Relaxed point defects in Ta3Si (P42/n)

Each is one defect in a periodic cell, named by the atoms that it adds and removes. Nearby atoms may have rearranged, and its site needn't be the most stable one. Unless it was free, the lattice is the bulk crystal's, which may come from another functional.

In in place of one Ta atom (InSi16Ta47), relaxed in r2SCAN:
64
Lattice="0 0 10.3873 0 -10.1682 -5.1936 10.1682 0 5.1936" pbc="T T T"
Ta 2.726 -9.127 -2.724
Si 0.464 -7.946 -2.439
Ta 5.45 -9.535 -1.226
Si 2.854 -9.722 -0.159
Si 2.268 -5.594 -0.117
Ta 1.065 -7.831 0.131
Ta 4.049 -7.472 0.147
Ta 3.438 -3.568 1.132
Ta 0.365 -4.438 1.208
Ta 1.677 -1.506 1.15
Ta 9.518 -9.797 1.377
Ta 5.721 -5.456 1.367
Ta 6.601 -8.492 1.466
Ta 8.644 -6.757 1.473
Si 5.53 -2.845 2.443
Ta 2.752 -9.107 2.473
Ta 2.338 -6.159 2.489
Ta 7.793 -4.02 2.709
Si 0.456 -7.943 2.757
Si 4.627 -7.297 2.77
Ta 1.497 -3.416 3.736
Ta 3.542 -1.681 3.735
Ta 4.435 -4.715 3.821
Ta 0.631 -0.371 3.829
Ta 5.473 -9.48 3.987
Ta 9.811 -5.719 3.952
Ta 8.504 -8.641 4.06
Ta 6.757 -6.596 4.059
Si 2.866 -9.712 5.033
Si 2.209 -5.528 5.043
Ta 6.152 -2.738 5.063
Ta 9.095 -2.326 5.051
Ta 1.064 -7.833 5.316
Ta 4.015 -7.412 5.336
Si 7.957 -4.618 5.335
Si 7.308 -0.451 5.359
Ta 3.437 -3.567 6.332
Ta 1.671 -1.509 6.327
Ta 0.336 -4.441 6.436
Ta 4.725 -0.648 6.414
Ta 9.521 -9.789 6.563
Ta 8.668 -6.746 6.634
Ta 5.748 -5.459 6.573
Ta 6.616 -8.481 6.658
Si 5.571 -2.884 7.619
Si 9.707 -2.22 7.617
Ta 2.347 -6.133 7.659
Ta 7.854 -4.033 7.912
Ta 7.416 -1.059 7.926
Si 4.618 -7.32 7.953
Ta 3.706 -1.617 8.917
Ta 4.475 -4.729 9.023
In 1.57 -3.366 8.96
Ta 0.648 -0.364 9.006
Ta 6.757 -6.623 9.246
Ta 9.799 -5.737 9.168
Ta 8.5 -8.649 9.256
Ta 6.144 -2.72 10.268
Ta 9.101 -2.36 10.251
Si 7.931 -4.637 10.542
Si 7.322 -0.443 10.551
Ta 4.727 -0.621 11.622
Si 9.655 -2.192 12.797
Ta 7.413 -1.042 13.112

In in place of one Si atom (InSi15Ta48), relaxed in r2SCAN:
64
Lattice="0 0 10.3873 0 -10.1682 -5.1936 10.1682 0 5.1936" pbc="T T T"
Ta 2.901 -9.156 -2.742
In 0.53 -7.901 -2.45
Ta 5.455 -9.521 -1.211
Si 2.85 -9.701 -0.155
Si 2.232 -5.544 -0.176
Ta 4.04 -7.429 0.141
Ta 1.065 -7.792 0.231
Ta 3.408 -3.565 1.144
Ta 1.665 -1.508 1.146
Ta 0.376 -4.441 1.233
Ta 9.485 -9.859 1.343
Ta 8.572 -6.717 1.437
Ta 5.722 -5.451 1.375
Ta 6.604 -8.504 1.47
Si 5.535 -2.862 2.436
Ta 2.73 -9.099 2.482
Ta 2.359 -6.143 2.475
Ta 7.799 -4.021 2.732
Si 0.433 -7.933 2.754
Si 4.633 -7.311 2.768
Ta 1.525 -3.407 3.732
Ta 3.581 -1.673 3.744
Ta 4.454 -4.716 3.825
Ta 0.662 -0.422 3.832
Ta 5.456 -9.531 3.971
Ta 9.784 -5.634 3.998
Ta 8.451 -8.68 4.094
Ta 6.764 -6.604 4.064
Si 2.866 -9.725 5.025
Si 2.225 -5.531 5.021
Ta 6.136 -2.727 5.061
Ta 9.104 -2.346 5.062
Ta 1.082 -7.836 5.217
Ta 4.021 -7.436 5.326
Si 7.92 -4.61 5.368
Si 7.296 -0.464 5.354
Ta 3.417 -3.553 6.324
Ta 1.668 -1.518 6.329
Ta 0.367 -4.458 6.429
Ta 4.713 -0.639 6.428
Ta 9.525 -9.801 6.564
Ta 8.637 -6.745 6.647
Ta 5.734 -5.444 6.567
Ta 6.597 -8.513 6.655
Ta 2.487 -6.042 7.618
Si 5.543 -2.852 7.625
Si 9.703 -2.241 7.629
Ta 7.809 -4.023 7.927
Ta 7.429 -1.064 7.924
Si 4.668 -7.295 7.966
Ta 1.533 -3.404 8.935
Ta 3.565 -1.671 8.914
Ta 4.467 -4.699 9.027
Ta 0.642 -0.376 9.006
Ta 8.496 -8.659 9.249
Ta 9.791 -5.714 9.163
Ta 6.772 -6.598 9.266
Ta 6.136 -2.738 10.26
Ta 9.111 -2.344 10.261
Si 7.933 -4.602 10.546
Si 7.304 -0.474 10.56
Ta 4.728 -0.667 11.597
Si 9.711 -2.241 12.825
Ta 7.426 -1.069 13.116
